Relaxed surfaces of Ca2PdAu (Fm-3m)

Miller indices refer to the conventional cell with roughly a = 7.2 Å. A slab's termination, or an adsorbate's site, needn't be the most stable one. Unless it was free, the lattice is the bulk crystal's, which may come from another functional.

A (110) slab (3 Au, 6 Ca and 3 Pd atoms), relaxed in RPBE:
12
Lattice="5.1679 0 0 0 7.3085 0 0 0 20.1879" pbc="T T F"
Ca 2.584 1.81 7.522
Ca 2.584 5.498 7.522
Au 0 3.654 7.628
Pd 0 0 7.724
Au 2.584 0 10.094
Ca 0 1.821 10.094
Pd 2.584 3.654 10.094
Ca 0 5.488 10.094
Pd 0 0 12.464
Au 0 3.654 12.56
Ca 2.584 1.81 12.666
Ca 2.584 5.498 12.666

A (110) slab with H added as an adsorbate (3 Au, 6 Ca, 1 H and 3 Pd atoms), relaxed in RPBE with the first 8 atoms held:
13
Lattice="5.1679 0 0 0 7.3085 0 0 0 20.1879" pbc="T T F"
Ca 2.584 1.81 6.272
Ca 2.584 5.498 6.272
Au 0 3.654 6.378
Pd 0 0 6.474
Au 2.584 0 8.844
Ca 0 1.821 8.844
Pd 2.584 3.654 8.844
Ca 0 5.488 8.844
Pd 0.105 0 11.23
Au 0.062 3.654 11.28
Ca 2.655 1.775 11.448
Ca 2.655 5.533 11.448
H 3.929 0 12.372

A (110) slab with H added as an adsorbate (3 Au, 6 Ca, 1 H and 3 Pd atoms), relaxed in RPBE with the first 8 atoms held:
13
Lattice="5.1679 0 0 0 7.3085 0 0 0 20.1879" pbc="T T F"
Ca 2.584 1.81 6.272
Ca 2.584 5.498 6.272
Au 0 3.654 6.378
Pd 0 0 6.474
Au 2.584 0 8.844
Ca 0 1.821 8.844
Pd 2.584 3.654 8.844
Ca 0 5.488 8.844
Pd 5.101 0 11.173
Au 5.103 3.654 11.348
Ca 2.522 1.863 11.467
Ca 2.522 5.446 11.467
H 3.583 3.654 12.522

A (110) slab with H added as an adsorbate (3 Au, 6 Ca, 1 H and 3 Pd atoms), relaxed in RPBE with the first 8 atoms held:
13
Lattice="5.1679 0 0 0 7.3085 0 0 0 20.1879" pbc="T T F"
Ca 2.584 1.81 6.272
Ca 2.584 5.498 6.272
Au 0 3.654 6.378
Pd 0 0 6.474
Au 2.584 0 8.844
Ca 0 1.821 8.844
Pd 2.584 3.654 8.844
Ca 0 5.488 8.844
Au 0 3.813 11.295
Pd 0 7.182 11.294
H 0 1.595 11.447
Ca 2.584 1.829 11.362
Ca 2.584 5.503 11.432

A (110) slab with CO added as an adsorbate (3 Au, 1 C, 6 Ca, 1 O and 3 Pd atoms), relaxed in RPBE with the first 8 atoms held:
14
Lattice="5.1679 0 0 0 7.3085 0 0 0 20.1879" pbc="T T F"
Ca 2.584 1.81 6.272
Ca 2.584 5.498 6.272
Au 0 3.654 6.378
Pd 0 0 6.474
Au 2.584 0 8.844
Ca 0 1.821 8.844
Pd 2.584 3.654 8.844
Ca 0 5.488 8.844
Au 0.012 3.654 11.252
Pd 0.041 0 11.499
Ca 2.602 1.799 11.452
Ca 2.602 5.509 11.452
C 1.217 0 13.132
O 1.004 0 14.295

A (110) slab with CO added as an adsorbate (3 Au, 1 C, 6 Ca, 1 O and 3 Pd atoms), relaxed in RPBE with the first 8 atoms held:
14
Lattice="5.1679 0 0 0 7.3085 0 0 0 20.1879" pbc="T T F"
Ca 2.584 1.81 6.272
Ca 2.584 5.498 6.272
Au 0 3.654 6.378
Pd 0 0 6.474
Au 2.584 0 8.844
Ca 0 1.821 8.844
Pd 2.584 3.654 8.844
Ca 0 5.488 8.844
Pd 4.871 0 11.27
Au 5.047 3.654 11.255
Ca 2.446 1.812 11.521
Ca 2.446 5.497 11.521
C 0.566 0 13.033
O 1.764 0 13.293
